Relaxed crystal structures

Hg7SnP4Br6 (P213), relaxed in r2SCAN+rVV10:
{"group": "P2_13", "cell": {"a": 12.534}, "sites": [["Hg", "4a", 0.0395, 0.0395, 0.0395], ["Hg", "12b", 0.0039, 0.752, 0.9301], ["Hg", "12b", 0.0765, 0.3204, 0.0961], ["Sn", "4a", 0.7605, 0.7605, 0.7605], ["P", "4a", 0.1493, 0.1493, 0.1493], ["P", "4a", 0.4305, 0.4305, 0.4305], ["P", "4a", 0.5309, 0.5309, 0.5309], ["P", "4a", 0.9299, 0.9299, 0.9299], ["Br", "12b", 0.0224, 0.7575, 0.6811], ["Br", "12b", 0.0564, 0.7979, 0.1907]]}

HgBrCl (Pnma), relaxed in r2SCAN+rVV10:
{"group": "Pnma", "cell": {"a": 13.446, "b": 6.337, "c": 4.067}, "sites": [["Hg", "4c", 0.1496, 0.25, 0.0742], ["Br", "4c", 0.3012, 0.25, 0.4114], ["Cl", "4c", 1.021, 0.25, 0.6921]]}

Hg2AlBr5 (P21), relaxed in r2SCAN+rVV10:
{"group": "P2_1", "cell": {"a": 8.389, "b": 10.52, "c": 6.732, "beta": 121.12}, "sites": [["Hg", "2a", 0.1144, 0.084, 0.0735], ["Hg", "2a", 0.0175, 0.4089, 0.2395], ["Al", "2a", 0.589, 0.225, 0.1989], ["Br", "2a", 0.1844, 0.2001, 0.4535], ["Br", "2a", 0.297, 0.3211, 1.0121], ["Br", "2a", 0.6817, 0.1988, 0.9336], ["Br", "2a", 0.798, 0.3567, 0.4967], ["Br", "2a", 0.5662, 0.0325, 0.3476]]}

Hg3IrBr9 (P-3), relaxed in r2SCAN+rVV10:
{"group": "P-3", "cell": {"a": 11.944, "c": 6.156}, "sites": [["Hg", "6g", 0.3188, 0.309, 0.9773], ["Ir", "2d", "1/3", "2/3", -0.0196], ["Br", "6g", 0.1392, 0.2277, 0.2753], ["Br", "6g", 0.4191, 0.8626, 0.2146], ["Br", "6g", 0.2479, 0.4727, 0.7442]]}

CuHg3Br7 (R-3), relaxed in r2SCAN+rVV10:
{"group": "R-3", "cell": {"a": 10.678, "c": 18.772}, "sites": [["Hg", "18f", 0.4222, 0.1397, 0.0025], ["Cu", "6c", 0, 0, 0.1035], ["Br", "18f", 0.0469, 0.241, 0.9121], ["Br", "18f", 0.4789, 0.3797, 0.9175], ["Br", "6c", 0, 0, 0.2436]]}

Hg2AlBr2Cl3 (P21), relaxed in r2SCAN+rVV10:
{"group": "P2_1", "cell": {"a": 8.14, "b": 10.316, "c": 6.426, "beta": 120.65}, "sites": [["Hg", "2a", 0.1075, 0.084, 0.0803], ["Hg", "2a", 0.0357, 0.4172, 0.2654], ["Al", "2a", 0.5924, 0.2373, 0.2115], ["Br", "2a", 0.1856, 0.1981, 0.4799], ["Cl", "2a", 0.3161, 0.3291, 0.0452], ["Cl", "2a", 0.6845, 0.2151, 0.9558], ["Cl", "2a", 0.799, 0.3514, 0.5126], ["Br", "2a", 0.5613, 0.035, 0.3456]]}

Hg2HfBr6 (P-1), relaxed in r2SCAN+rVV10:
{"group": "P-1", "cell": {"a": 6.611, "b": 6.572, "c": 6.55, "alpha": 100.19, "beta": 96.29, "gamma": 100.21}, "sites": [["Hg", "2i", 0.4397, 0.313, 0.3894], ["Hf", "1a", 0, 0, 0], ["Br", "2i", 0.3386, 0.9159, 0.2088], ["Br", "2i", 0.2238, 0.339, 0.9325], ["Br", "2i", 0.9274, 0.2175, 0.3424]]}

Hg2BeBr2Cl2 (C2), relaxed in r2SCAN+rVV10:
{"group": "C2", "cell": {"a": 11.955, "b": 5.259, "c": 8.148, "beta": 134.93}, "sites": [["Hg", "4c", 0.1434, 0, 0.1982], ["Be", "2b", 0, 0.8141, 0.5], ["Br", "4c", 0.4191, 0.0325, 0.6164], ["Cl", "4c", 0.3143, 0.488, 0.221]]}

Hg2ZnBr2Cl2 (C2), relaxed in r2SCAN+rVV10:
{"group": "C2", "cell": {"a": 12.725, "b": 4.961, "c": 8.909, "beta": 137.11}, "sites": [["Hg", "4c", 0.1411, 0, 0.1922], ["Zn", "2b", 0, 0.8543, 0.5], ["Br", "4c", 0.4103, 0.0307, 0.6044], ["Cl", "4c", 0.2824, 0.5219, 0.1842]]}
